Relaxed structures from a DFT study of a vacancy of S in ZnS (F-43m)

They can include metastable forms and reference structures, such as a clean host or a free molecule. Learned potentials proposed many of the starting structures, and made any amorphous part.

A periodic cell (S127Zn128, charge +2), relaxed in HSE06:
255
Lattice="-10.8506 10.8506 10.8506 10.8506 -10.8506 10.8506 10.8506 10.8506 -10.8506" pbc="T T T"
Zn 10.792 8.131 -8.131
S 9.469 6.782 -6.782
Zn 10.792 5.433 -5.433
Zn 8.112 8.148 -5.416
S 9.49 4.066 -4.066
S 6.778 6.779 -4.067
S 4.072 9.491 -4.072
S 9.496 9.493 -4.07
S 6.785 12.205 -4.073
S 4.071 14.917 -4.072
S 14.894 4.047 -4.047
S 12.185 6.757 -4.047
Zn 5.424 2.723 -2.723
Zn 10.845 2.708 -2.708
Zn 16.28 2.663 -2.662
Zn 2.716 5.427 -2.712
Zn 8.123 5.421 -2.71
Zn 13.569 5.433 -2.655
Zn 5.421 8.136 -2.712
Zn 10.8 8.143 -2.663
Zn 8.131 10.854 -2.709
Zn 5.429 13.561 -2.727
S 4.054 1.371 -1.371
S 9.492 1.355 -1.355
S 6.776 4.065 -1.354
S 12.203 4.066 -1.353
S 4.068 6.782 -1.356
S 1.36 9.498 -1.354
S 6.785 9.49 -1.359
S 4.083 12.192 -1.371
S 1.357 14.921 -1.354
S 14.905 1.342 -1.342
S 9.479 6.767 -1.342
Zn 5.429 0.049 -0.05
Zn 10.856 0.003 -0.004
Zn 16.274 -0.011 0.011
Zn 2.708 2.727 -0.003
Zn 8.14 2.718 -0.004
Zn 13.558 2.71 0.015
Zn 0.01 5.426 0.011
Zn 5.423 5.429 -0.002
Zn 10.847 5.421 0.015
Zn 2.713 8.134 -0.001
Zn 8.127 8.137 0.011
Zn 5.429 10.836 -0.003
Zn 2.708 13.514 -0.05
S 4.043 -1.335 1.335
S 4.093 14.898 1.335
S 1.334 17.657 1.335
S 9.491 -1.358 1.358
S 14.916 -1.36 1.36
S 20.341 -1.353 1.353
S 1.352 1.36 1.353
S 6.779 1.353 1.358
S 12.202 1.354 1.361
S 17.627 1.359 1.353
S 4.066 4.072 1.354
S 9.491 4.065 1.361
S 14.916 4.067 1.36
S 1.359 6.785 1.36
S 6.777 6.778 1.36
S 12.204 6.779 1.36
S -1.354 9.498 1.361
S 4.071 9.491 1.354
S 9.496 9.49 1.352
S 1.357 12.21 1.358
S 6.785 12.204 1.353
S -1.354 14.921 1.358
Zn 5.775 -2.362 2.363
Zn 2.362 15.926 2.363
Zn 10.875 -2.703 2.703
Zn 16.27 -2.714 2.714
Zn 8.187 0.05 2.708
Zn 13.566 0.001 2.714
Zn 18.974 0.003 2.708
Zn 2.719 0.058 2.72
Zn -0.003 2.727 2.709
Zn 5.434 2.738 2.703
Zn 10.86 2.723 2.714
Zn 16.274 2.711 2.717
Zn -2.712 5.427 2.717
Zn 2.713 5.431 2.714
Zn 8.139 5.429 2.714
Zn 13.564 5.427 2.718
Zn -0.002 8.134 2.714
Zn 5.423 8.133 2.714
Zn 10.849 8.136 2.717
Zn 2.702 10.826 2.703
Zn 8.14 10.836 2.708
Zn -0.05 13.514 2.708
Zn 5.418 13.505 2.72
S 1.334 -1.335 4.044
S 9.518 -4.069 4.069
S 14.919 -4.069 4.069
S 12.21 -1.354 4.072
S 17.628 -1.354 4.066
S 6.803 -1.335 4.094
S -1.372 1.371 4.055
S 4.068 1.381 4.069
S 9.508 1.371 4.083
S 14.919 1.356 4.069
S 1.353 4.072 4.066
S 6.783 4.072 4.071
S 12.21 4.072 4.072
S -1.357 6.782 4.069
S 4.068 6.782 4.069
S 9.494 6.782 4.069
S -4.073 9.491 4.072
S 1.353 9.491 4.071
S 6.783 9.491 4.066
S -1.371 12.193 4.083
S 4.069 12.182 4.069
S -4.073 14.917 4.071
S 1.334 14.898 4.095
Zn 10.876 -5.435 5.435
Zn 16.27 -5.424 5.424
Zn 8.195 -2.72 5.418
Zn 13.568 -2.714 5.424
Zn -0.051 0.05 5.43
Zn 10.864 0.003 5.429
Zn 16.271 0.002 5.424
Zn 5.417 0.058 5.418
Zn -2.724 2.723 5.425
Zn 2.702 2.738 5.435
Zn 8.14 2.727 5.429
Zn 13.564 2.711 5.421
Zn -0.002 5.429 5.424
Zn 5.423 5.431 5.424
Zn 10.849 5.427 5.421
Zn -2.712 8.136 5.422
Zn 2.713 8.133 5.424
Zn 8.139 8.134 5.424
Zn -0.003 10.836 5.429
Zn 5.435 10.825 5.435
Zn 2.719 13.505 5.419
Zn -2.728 13.561 5.429
Zn 5.774 -5.775 5.775
Zn 2.362 -2.363 5.775
S 9.491 -6.78 6.78
S 14.916 -6.779 6.778
S 12.21 -4.067 6.784
S 6.802 -4.044 6.803
S 9.497 -1.353 6.785
S 4.093 -1.335 6.803
S 1.357 1.354 6.78
S 6.784 1.36 6.785
S 12.211 1.359 6.785
S -1.355 4.065 6.777
S 4.071 4.072 6.784
S 9.496 4.073 6.785
S -4.068 6.779 6.779
S 1.359 6.778 6.778
S 6.778 6.785 6.778
S 12.204 6.784 6.778
S -1.36 9.49 6.785
S 4.066 9.491 6.784
S 9.491 9.498 6.777
S -4.074 12.205 6.785
S 1.352 12.203 6.785
S 6.779 12.21 6.78
Zn 10.856 -8.142 8.141
Zn 10.865 -2.709 8.141
Zn 8.142 0.005 8.142
Zn 13.564 -0.011 8.127
Zn -0.004 2.719 8.142
Zn 5.429 2.727 8.14
Zn 10.846 2.709 8.132
Zn -2.711 5.421 8.124
Zn 2.713 5.429 8.139
Zn 8.127 5.427 8.127
Zn 13.553 5.415 8.112
Zn -5.416 8.148 8.113
Zn 0.01 8.137 8.127
Zn 5.423 8.134 8.139
Zn 10.848 8.142 8.124
Zn 2.708 10.836 8.141
Zn 8.141 10.845 8.141
Zn -2.71 10.854 8.132
Zn 8.187 -5.43 8.188
Zn 5.418 -2.719 8.196
Zn 2.707 0.05 8.188
S 9.492 -9.493 9.493
S 6.78 -6.78 9.492
S 12.203 -6.777 9.492
S 4.068 -4.069 9.519
S 9.508 -4.055 9.509
S 1.357 -1.358 9.492
S 6.784 -1.353 9.498
S -1.355 1.355 9.493
S 4.083 1.371 9.509
S 9.495 1.358 9.496
S -4.067 4.066 9.491
S 1.36 4.065 9.492
S 6.785 4.074 9.496
S -6.782 6.781 9.47
S -1.343 6.767 9.48
S 4.068 6.782 9.494
S 9.479 6.796 9.48
S -4.071 9.493 9.497
S 1.352 9.49 9.497
S 6.777 9.498 9.492
Zn 10.845 -10.846 10.846
Zn 10.847 -0.006 10.847
Zn -2.708 2.708 10.846
Zn 8.131 2.709 10.847
Zn -5.433 5.432 10.794
Zn 0.014 5.421 10.848
Zn 5.421 5.427 10.849
Zn 10.801 5.421 10.801
Zn -8.132 8.13 10.794
Zn -2.664 8.142 10.801
Zn 2.716 8.136 10.849
Zn 8.123 8.142 10.848
Zn 8.141 -8.142 10.857
Zn 5.434 -5.435 10.876
Zn 2.702 -2.703 10.877
Zn 8.14 -2.708 10.865
Zn -0.004 0.004 10.857
Zn 5.429 0.003 10.865
Zn 2.713 2.723 10.861
S 9.491 -6.777 12.203
S 6.783 -4.066 12.21
S 4.071 -1.354 12.21
S 1.36 1.354 12.203
S 6.785 1.359 12.211
S -1.354 4.066 12.204
S 4.072 4.072 12.21
S -4.048 6.757 12.186
S 1.359 6.779 12.205
S 6.778 6.784 12.205
Zn 5.423 -2.714 13.569
Zn 2.714 0.001 13.568
Zn 8.127 -0.01 13.564
Zn 0.014 2.71 13.559
Zn 5.421 2.711 13.565
Zn -2.656 5.432 13.571
Zn 2.717 5.426 13.565
Zn 8.112 5.416 13.553
S 6.778 -6.778 14.916
S 4.068 -4.069 14.92
S 1.359 -1.36 14.916
S -1.342 1.342 14.905
S 4.068 1.356 14.92
S -4.048 4.047 14.895
S 1.359 4.067 14.917
Zn 5.423 -5.424 16.271
Zn 2.713 -2.714 16.271
Zn 0.01 -0.011 16.275
Zn 5.423 0.001 16.272
Zn -2.663 2.663 16.281
Zn 2.716 2.711 16.275
S 4.066 -1.354 17.629
S 1.352 1.358 17.628
Zn 2.708 0.002 18.975
S 1.353 -1.354 20.342

A periodic cell (S127Zn128), relaxed in r2SCAN:
255
Lattice="-10.7804 10.7804 10.7804 10.7804 -10.7804 10.7804 10.7804 10.7804 -10.7804" pbc="T T T"
Zn 10.775 10.78 -10.776
Zn 8.089 10.78 -8.091
S 6.747 9.42 -6.748
S 12.121 9.422 -6.744
S 6.728 14.825 -6.729
Zn 8.094 8.037 -5.438
Zn 5.396 10.77 -5.397
Zn 10.78 10.775 -5.393
Zn 8.082 13.475 -5.389
Zn 5.373 16.169 -5.374
S 6.747 6.728 -4.055
S 12.121 6.732 -4.054
S 9.427 9.406 -4.07
S 4.044 9.431 -4.045
S 6.733 12.125 -4.044
S 4.015 14.828 -4.016
Zn 10.775 2.7 -2.695
Zn 2.71 5.389 -2.712
Zn 8.089 5.385 -2.695
Zn 13.473 5.39 -2.701
Zn 5.396 8.079 -2.706
Zn 10.78 8.083 -2.701
Zn 2.694 10.781 -2.695
Zn 8.086 10.764 -2.712
Zn 5.384 13.475 -2.694
Zn 2.647 16.161 -2.648
S 1.356 4.045 -1.357
S 17.508 4.04 -1.358
S 4.043 6.741 -1.351
S 6.733 9.432 -1.351
S 9.43 12.118 -1.357
S 9.432 1.346 -1.347
S 6.736 4.042 -1.347
S 12.128 4.043 -1.347
S 9.433 6.739 -1.347
S 1.341 9.443 -1.342
S 4.032 12.133 -1.342
S 1.275 14.831 -1.276
S 4.029 17.508 -1.338
S 1.337 20.201 -1.338
Zn 10.782 -0.002 -0.001
Zn 2.695 2.695 -0.003
Zn 8.08 2.691 0.002
Zn 13.476 2.692 -0.001
Zn 18.861 2.697 -0.005
Zn 0.003 5.388 -0.004
Zn 5.388 5.393 0
Zn 10.784 5.394 0.002
Zn 2.692 8.09 0
Zn 8.082 8.086 0
Zn 5.384 10.782 0
Zn 2.677 13.477 0.001
Zn 8.087 13.471 -0.005
Zn 5.389 16.166 0.005
Zn 2.646 18.817 0.009
S 9.432 -1.348 1.347
S 1.347 1.348 1.348
S 6.727 1.338 1.345
S 12.137 1.338 1.35
S 17.517 1.348 1.347
S -1.348 4.042 1.347
S 4.042 4.042 1.347
S 9.432 4.043 1.347
S 14.822 4.042 1.347
S 1.347 6.737 1.347
S 6.728 6.747 1.35
S 12.137 6.747 1.344
S -1.348 9.439 1.347
S 9.432 9.433 1.347
S 6.738 12.127 1.347
S 4.036 14.823 1.347
S 1.273 17.444 1.338
S -1.349 20.208 1.347
S 4.015 9.46 1.353
S 1.275 12.2 1.355
Zn -0.209 13.68 2.486
Zn 10.78 -2.694 2.697
Zn 2.692 -0.005 2.695
Zn 8.082 -0.001 2.695
Zn 13.491 -0.016 2.693
Zn 0.003 2.697 2.699
Zn 5.388 2.692 2.695
Zn 10.784 2.691 2.692
Zn 16.169 2.695 2.697
Zn -2.7 5.388 2.699
Zn 2.695 5.39 2.697
Zn 8.08 5.394 2.692
Zn 13.476 5.393 2.695
Zn -0.006 8.086 2.69
Zn 5.373 8.101 2.693
Zn 10.782 8.086 2.695
Zn 2.646 10.828 2.685
Zn 8.084 10.779 2.697
Zn 5.389 13.48 2.69
Zn 2.676 16.168 2.693
Zn -0.003 18.848 2.693
S 6.733 -1.347 4.045
S 12.13 -1.349 4.046
S -1.348 1.348 4.043
S 4.043 1.343 4.045
S 9.432 1.346 4.041
S 14.823 1.344 4.046
S 6.736 4.043 4.041
S 12.128 4.042 4.041
S -1.349 6.737 4.043
S 4.041 6.741 4.046
S 9.432 6.739 4.041
S -4.038 9.443 4.036
S 1.337 9.445 4.033
S 6.734 9.434 4.046
S 4.029 12.138 4.032
S -1.34 12.2 3.969
S -3.972 14.831 3.971
S 1.273 14.814 3.968
S -1.357 17.445 3.969
S 4.031 17.512 4.036
S 9.429 -4.033 4.052
S 1.356 4.04 4.052
S 9.435 12.118 4.052
Zn -0.011 10.828 5.342
Zn 2.646 13.485 5.341
Zn -5.344 16.161 5.343
Zn 10.78 -5.388 5.391
Zn 2.694 -2.696 5.39
Zn 8.086 -2.678 5.407
Zn 13.485 -2.702 5.383
Zn 5.396 0.007 5.401
Zn 10.78 0.002 5.395
Zn 2.711 2.696 5.407
Zn 8.089 2.7 5.39
Zn 13.473 2.695 5.395
Zn 0.002 5.39 5.391
Zn 5.391 5.39 5.395
Zn 10.775 5.385 5.39
Zn -2.696 8.09 5.388
Zn 2.688 8.095 5.383
Zn 8.084 8.083 5.395
Zn 13.468 8.079 5.4
Zn -5.391 10.781 5.389
Zn 5.379 10.787 5.383
Zn 10.778 10.764 5.406
Zn -2.694 13.477 5.373
Zn 8.084 13.473 5.391
Zn -0.003 16.168 5.372
Zn 5.384 16.171 5.388
S 9.432 -6.738 6.737
S 6.733 -4.04 6.739
S 12.13 -4.039 6.736
S 4.044 -1.346 6.739
S 1.35 1.343 6.738
S 12.121 1.353 6.747
S -1.348 4.042 6.737
S 9.432 4.042 6.743
S -4.047 6.741 6.738
S 1.351 6.74 6.736
S 6.743 6.732 6.748
S 12.117 6.728 6.75
S -6.74 9.431 6.739
S 4.04 9.434 6.736
S -1.343 9.46 6.711
S -4.038 12.133 6.728
S 1.337 12.138 6.725
S 6.734 12.124 6.736
S -6.712 14.828 6.711
S -1.349 14.823 6.732
S 4.014 14.817 6.71
S 9.426 -1.32 6.765
S 6.747 1.358 6.75
S 4.07 4.037 6.765
S 9.437 9.406 6.764
Zn 10.782 -8.086 8.084
Zn 8.082 -5.39 8.084
Zn 5.396 -2.684 8.092
Zn 10.779 -2.69 8.087
Zn 2.705 0.006 8.092
Zn 8.095 0.05 8.135
Zn -0.001 2.692 8.084
Zn 5.439 2.706 8.135
Zn 10.777 2.696 8.103
Zn -2.696 5.393 8.084
Zn 2.7 5.39 8.087
Zn 8.085 5.387 8.103
Zn 10.77 8.037 8.132
Zn -5.401 8.079 8.092
Zn -0.002 8.101 8.069
Zn 5.39 8.085 8.085
Zn -8.093 10.77 8.091
Zn -2.696 10.782 8.08
Zn 2.688 10.787 8.074
Zn 8.084 10.775 8.087
Zn -5.389 13.475 8.08
Zn 5.373 13.477 8.068
S 9.432 -9.432 9.431
S 4.043 -4.04 9.429
S 9.432 -4.044 9.431
S 1.35 -1.347 9.429
S 6.747 -1.335 9.443
S 4.055 1.358 9.443
S -4.043 4.042 9.431
S 1.346 4.043 9.431
S -1.346 6.747 9.423
S 4.052 6.732 9.438
S -4.047 9.431 9.429
S 1.351 9.434 9.429
S 6.743 9.423 9.438
S -6.74 12.125 9.429
S 4.041 12.124 9.429
S 9.423 1.423 9.508
S 6.813 4.033 9.509
S 9.44 6.665 9.505
Zn 5.388 -5.39 10.778
Zn 2.711 -2.678 10.782
Zn 8.089 -2.695 10.785
Zn -0.001 -0.001 10.777
Zn 5.439 0.05 10.79
Zn 10.778 0.018 10.781
Zn 2.695 2.7 10.785
Zn -0.003 5.394 10.776
Zn 5.407 5.387 10.781
Zn -2.696 8.086 10.778
Zn 2.699 8.083 10.78
Zn 8.086 8.068 10.782
Zn -5.408 10.764 10.782
Zn 5.391 10.775 10.78
Zn 8.303 2.913 10.999
Zn 10.573 5.182 10.984
S 6.736 -4.044 12.128
S 4.07 -1.32 12.122
S 1.346 1.347 12.128
S 6.812 1.423 12.118
S -1.348 4.043 12.128
S 4.047 4.042 12.128
S -4.042 6.738 12.128
S 1.346 6.738 12.127
S 6.808 6.666 12.136
S -6.766 9.405 12.122
S 4.069 9.406 12.133
Zn 8.286 5.185 13.27
Zn 5.391 -2.69 13.475
Zn 2.7 0.002 13.475
Zn 8.085 0.018 13.473
Zn -0.003 2.691 13.479
Zn 5.407 2.695 13.473
Zn -2.693 5.394 13.479
Zn 2.695 5.385 13.47
Zn 5.437 8.038 13.466
Zn -5.396 8.083 13.475
S 4.041 -4.039 14.826
S 1.35 -1.349 14.826
S 4.052 1.353 14.817
S -4.042 4.043 14.824
S 1.346 4.042 14.824
S 4.054 6.728 14.813
Zn 2.699 2.695 16.168
S 1.351 1.344 17.519

A periodic cell (S127Zn128), relaxed in r2SCAN:
255
Lattice="-10.7804 10.7804 10.7804 10.7804 -10.7804 10.7804 10.7804 10.7804 -10.7804" pbc="T T T"
Zn 10.775 10.776 -10.776
S 9.448 9.419 -9.419
Zn 10.813 8.078 -8.078
Zn 8.094 10.774 -8.082
S 9.44 6.734 -6.734
S 12.237 9.312 -6.709
S 6.736 9.432 -6.736
S 9.47 12.086 -6.728
S 6.75 14.808 -6.732
Zn 15.771 5.628 -5.628
Zn 13.714 7.685 -5.629
Zn 10.78 5.375 -5.375
Zn 8.089 8.078 -5.395
Zn 10.85 10.702 -5.407
Zn 5.39 10.778 -5.385
Zn 8.107 13.447 -5.394
Zn 5.393 16.161 -5.393
S 14.807 4.08 -4.08
S 12.164 6.722 -4.08
S 9.445 9.421 -4.051
S 9.423 4.035 -4.036
S 6.733 6.74 -4.041
S 4.036 9.446 -4.027
S 6.739 12.125 -4.037
S 4.043 14.82 -4.041
Zn 5.39 2.701 -2.701
Zn 10.777 2.692 -2.693
Zn 16.156 2.731 -2.731
Zn 2.691 5.389 -2.692
Zn 8.084 5.395 -2.693
Zn 13.459 5.375 -2.695
Zn 5.389 8.09 -2.691
Zn 10.815 8.071 -2.731
Zn 2.698 10.802 -2.666
Zn 8.095 10.772 -2.701
Zn 5.388 13.472 -2.686
S 4.031 1.354 -1.354
S 14.828 1.362 -1.362
S 17.506 4.051 -1.36
S 9.447 6.743 -1.362
S 14.818 6.734 -1.355
S 12.136 9.421 -1.36
S 9.428 1.343 -1.344
S 20.21 1.347 -1.347
S 6.735 4.044 -1.346
S 12.12 4.035 -1.338
S 4.039 6.738 -1.346
S 6.737 9.44 -1.345
S 9.432 12.125 -1.347
S 4.032 12.166 -1.306
S 1.36 14.836 -1.324
S 6.727 14.827 -1.332
S 1.351 20.203 -1.332
Zn 5.393 0.025 -0.025
Zn 10.785 0.002 -0.002
Zn 16.172 0.009 -0.009
Zn 2.682 2.696 0.006
Zn 8.086 2.7 -0.002
Zn 13.479 2.693 0.001
Zn 18.856 2.701 -0.011
Zn 5.387 5.393 0.001
Zn 10.778 5.395 0.001
Zn 16.163 5.395 -0.004
Zn 2.689 8.086 0.002
Zn 8.093 8.087 -0.009
Zn 13.48 8.078 -0.004
Zn 0.006 10.791 0.009
Zn 5.387 10.79 0.007
Zn 10.786 10.772 -0.011
Zn 8.08 13.47 0.005
Zn 5.35 16.151 0.014
Zn 2.675 18.826 0.014
Zn 2.711 13.546 0.079
Zn 0.07 16.188 0.079
S 4.028 -1.334 1.334
S 9.434 -1.349 1.349
S 14.824 -1.343 1.343
S 6.736 1.349 1.349
S 17.525 1.345 1.348
S 4.037 4.043 1.347
S 1.331 6.732 1.335
S 6.742 6.739 1.343
S 4.04 9.432 1.348
S 9.429 9.44 1.348
S 1.351 1.332 1.358
S 12.129 1.346 1.35
S 9.431 4.044 1.35
S 14.825 4.041 1.352
S 12.126 6.74 1.352
S 1.355 12.14 1.359
S 6.723 12.144 1.361
S -1.336 14.831 1.359
S 4.014 14.933 1.468
S 1.457 17.49 1.468
Zn 5.604 -2.481 2.48
Zn 10.786 -2.699 2.699
Zn 16.17 -2.693 2.693
Zn 2.675 -0.014 2.735
Zn 8.11 0.025 2.691
Zn 13.477 -0.001 2.697
Zn -0.004 2.686 2.696
Zn 5.386 2.701 2.698
Zn 10.785 2.701 2.695
Zn 16.175 2.691 2.696
Zn 2.685 5.393 2.691
Zn 8.084 5.393 2.697
Zn 13.476 5.392 2.696
Zn -0.005 8.084 2.691
Zn 5.392 8.085 2.693
Zn 10.776 8.09 2.696
Zn -2.687 10.789 2.693
Zn 2.699 10.784 2.703
Zn 8.078 10.79 2.698
Zn 0.035 13.511 2.709
Zn 5.382 13.508 2.702
Zn -2.692 16.175 2.703
Zn 2.933 16.409 3.095
S 9.432 -4.043 4.043
S 14.819 -4.041 4.041
S 12.128 -1.347 4.047
S 4.042 1.348 4.043
S 14.823 1.346 4.046
S 1.344 4.041 4.041
S 6.738 4.043 4.047
S 12.129 4.044 4.047
S -1.35 6.735 4.042
S 4.044 6.734 4.041
S 9.431 6.738 4.046
S -4.039 9.438 4.041
S 1.345 9.429 4.04
S 6.736 9.432 4.045
S 12.112 9.446 4.048
S -1.334 12.142 4.037
S 4.038 12.135 4.047
S 6.751 -1.334 4.057
S 9.439 1.354 4.053
S 9.39 12.166 4.053
S 1.384 14.86 4.059
S 6.617 14.933 4.071
Zn 10.781 -5.391 5.391
Zn 16.169 -5.389 5.389
Zn 8.071 -2.734 5.41
Zn 13.478 -2.692 5.4
Zn 5.35 -0.014 5.41
Zn 10.78 -0.006 5.402
Zn 2.694 2.697 5.391
Zn 8.079 2.696 5.402
Zn 13.474 2.692 5.394
Zn -0.004 5.386 5.391
Zn 5.393 5.393 5.4
Zn 10.776 5.389 5.394
Zn -2.697 8.083 5.388
Zn 2.696 8.084 5.389
Zn 8.083 8.086 5.396
Zn 13.466 8.089 5.387
Zn -0.002 10.78 5.386
Zn 5.382 10.784 5.386
Zn 10.751 10.802 5.387
Zn -2.696 13.474 5.386
Zn 2.679 13.476 5.406
Zn 8.006 13.546 5.373
S 6.617 -4.071 6.628
S 4.014 -1.468 6.628
S 9.408 -6.724 6.724
S 14.818 -6.736 6.736
S 12.125 -4.041 6.741
S 9.417 -1.358 6.734
S 1.36 1.324 6.724
S 6.727 1.332 6.734
S 12.125 1.35 6.75
S -1.345 4.031 6.74
S 4.043 4.041 6.741
S 9.435 4.041 6.75
S -4.043 6.733 6.738
S 1.348 6.733 6.736
S 12.124 6.739 6.74
S -1.349 9.43 6.737
S 4.044 9.429 6.739
S 9.429 9.435 6.744
S -4.046 12.127 6.736
S 1.34 12.118 6.745
S 6.725 12.14 6.73
S 6.75 6.732 6.753
Zn 8.006 -5.373 8.015
Zn 2.711 -0.079 8.015
Zn 10.758 -8.076 8.076
Zn 5.382 -2.702 8.052
Zn 10.771 -2.697 8.089
Zn 8.08 -0.004 8.09
Zn 0.009 2.673 8.076
Zn 5.388 2.686 8.089
Zn 10.789 2.704 8.107
Zn -2.701 5.378 8.085
Zn 2.693 5.386 8.089
Zn 8.107 5.394 8.114
Zn 13.474 5.389 8.084
Zn -5.394 8.082 8.08
Zn 0.005 8.085 8.08
Zn 5.394 8.084 8.089
Zn 10.776 8.084 8.094
Zn -2.694 10.782 8.08
Zn 2.699 10.78 8.087
Zn 8.076 10.791 8.079
S 12.115 -6.74 9.43
S 9.39 -4.053 9.395
S 6.723 -1.361 9.417
S 12.121 -1.346 9.436
S 4.032 1.306 9.395
S 9.432 1.347 9.436
S 1.345 4.031 9.43
S 6.739 4.037 9.436
S -6.738 6.738 9.433
S -1.341 6.727 9.426
S 4.043 6.735 9.434
S -4.045 9.432 9.431
S 1.348 9.43 9.434
S 6.744 9.432 9.436
S 9.47 6.728 9.475
Zn 10.751 -5.387 10.759
Zn 8.078 -2.698 10.771
Zn 5.387 -0.007 10.771
Zn 2.698 2.666 10.759
Zn 8.095 2.701 10.789
Zn 0 5.378 10.786
Zn 5.39 5.385 10.782
Zn -2.671 8.089 10.755
Zn 2.697 8.083 10.782
Zn 8.094 8.082 10.787
S 9.429 -6.744 12.126
S 6.736 -4.045 12.129
S 4.04 -1.348 12.129
S 9.429 -1.348 12.121
S 1.341 1.345 12.126
S 6.737 1.345 12.121
S -1.364 4.047 12.139
S 4.036 4.027 12.115
S -4.029 6.724 12.114
S 1.347 6.733 12.128
S 6.736 6.736 12.129
Zn 8.083 -5.395 13.475
Zn 5.392 -2.693 13.476
Zn 2.689 -0.002 13.475
Zn -0.01 2.692 13.477
Zn 5.389 2.691 13.471
Zn -2.71 5.37 13.515
Zn 2.698 5.381 13.472
S 4.043 -4.041 14.827
S 4.039 1.346 14.822
S 1.345 4.04 14.822
S 6.733 4.041 14.821
Zn 5.387 -0.001 16.168
Zn 2.691 2.692 16.172
S 4.037 -1.347 17.518
S 1.335 1.35 17.52
Zn 2.682 -0.006 18.865
